Relaxed structures: Zr3TaC2N2

Biaxial strain was applied to Zr3TaC2N2 in the (0001) plane. Positive strain is tensile. Indices refer to the conventional cell of the ordered crystal (R-3m). The atoms and the rest of the lattice relaxed, so that the only stress is the imposed one.

Zr3TaC2N2 (R-3m), relaxed in PBEsol (VASP):
{"group": "R-3m", "cell": {"a": 3.218, "c": 31.572}, "sites": [["C", "6c", 0, 0, 0.1271], ["N", "6c", 0, 0, 0.3748], ["Ta", "3b", 0, 0, 0.5], ["Zr", "3a", 0, 0, 0], ["Zr", "6c", 0, 0, 0.2486]]}

Zr3TaC2N2 (R-3m), -1% biaxial strain in the (0001) plane, relaxed in r2SCAN (VASP):
{"group": "R-3m", "cell": {"a": 3.21, "c": 32.004}, "sites": [["C", "6c", 0, 0, 0.1271], ["N", "6c", 0, 0, 0.3747], ["Ta", "3b", 0, 0, 0.5], ["Zr", "3a", 0, 0, 0], ["Zr", "6c", 0, 0, 0.2484]]}

Zr3TaC2N2 (R-3m), -1% biaxial strain in the (0001) plane, relaxed in PBEsol (VASP):
{"group": "R-3m", "cell": {"a": 3.186, "c": 31.802}, "sites": [["C", "6c", 0, 0, 0.1271], ["N", "6c", 0, 0, 0.3749], ["Ta", "3b", 0, 0, 0.5], ["Zr", "3a", 0, 0, 0], ["Zr", "6c", 0, 0, 0.2487]]}

Zr3TaC2N2 (R-3m), +1% biaxial strain in the (0001) plane, relaxed in r2SCAN (VASP):
{"group": "R-3m", "cell": {"a": 3.275, "c": 31.571}, "sites": [["C", "6c", 0, 0, 0.127], ["N", "6c", 0, 0, 0.3745], ["Ta", "3b", 0, 0, 0.5], ["Zr", "3a", 0, 0, 0], ["Zr", "6c", 0, 0, 0.2482]]}

Zr3TaC2N2 (R-3m), +1% biaxial strain in the (0001) plane, relaxed in PBEsol (VASP):
{"group": "R-3m", "cell": {"a": 3.251, "c": 31.347}, "sites": [["C", "6c", 0, 0, 0.127], ["N", "6c", 0, 0, 0.3747], ["Ta", "3b", 0, 0, 0.5], ["Zr", "3a", 0, 0, 0], ["Zr", "6c", 0, 0, 0.2485]]}

Zr3TaC2N2 (R-3m), +2% biaxial strain in the (0001) plane, relaxed in r2SCAN (VASP):
{"group": "R-3m", "cell": {"a": 3.307, "c": 31.364}, "sites": [["C", "6c", 0, 0, 0.127], ["N", "6c", 0, 0, 0.3744], ["Ta", "3b", 0, 0, 0.5], ["Zr", "3a", 0, 0, 0], ["Zr", "6c", 0, 0, 0.248]]}

Zr3TaC2N2 (R-3m), +2% biaxial strain in the (0001) plane, relaxed in PBEsol (VASP):
{"group": "R-3m", "cell": {"a": 3.283, "c": 31.124}, "sites": [["C", "6c", 0, 0, 0.127], ["N", "6c", 0, 0, 0.3745], ["Ta", "3b", 0, 0, 0.5], ["Zr", "3a", 0, 0, 0], ["Zr", "6c", 0, 0, 0.2484]]}

Zr3TaC2N2 (R-3m), +2% biaxial strain in the (0001) plane, other dimensions held, relaxed in r2SCAN (VASP):
{"group": "R-3m", "cell": {"a": 3.307, "c": 31.783}, "sites": [["C", "6c", 0, 0, 0.1271], ["N", "6c", 0, 0, 0.3744], ["Ta", "3b", 0, 0, 0.5], ["Zr", "3a", 0, 0, 0], ["Zr", "6c", 0, 0, 0.2479]]}

Zr3TaC2N2 (R-3m), +2% biaxial strain in the (0001) plane, other dimensions held, relaxed in PBEsol (VASP):
{"group": "R-3m", "cell": {"a": 3.283, "c": 31.572}, "sites": [["C", "6c", 0, 0, 0.1271], ["N", "6c", 0, 0, 0.3746], ["Ta", "3b", 0, 0, 0.5], ["Zr", "3a", 0, 0, 0], ["Zr", "6c", 0, 0, 0.2483]]}
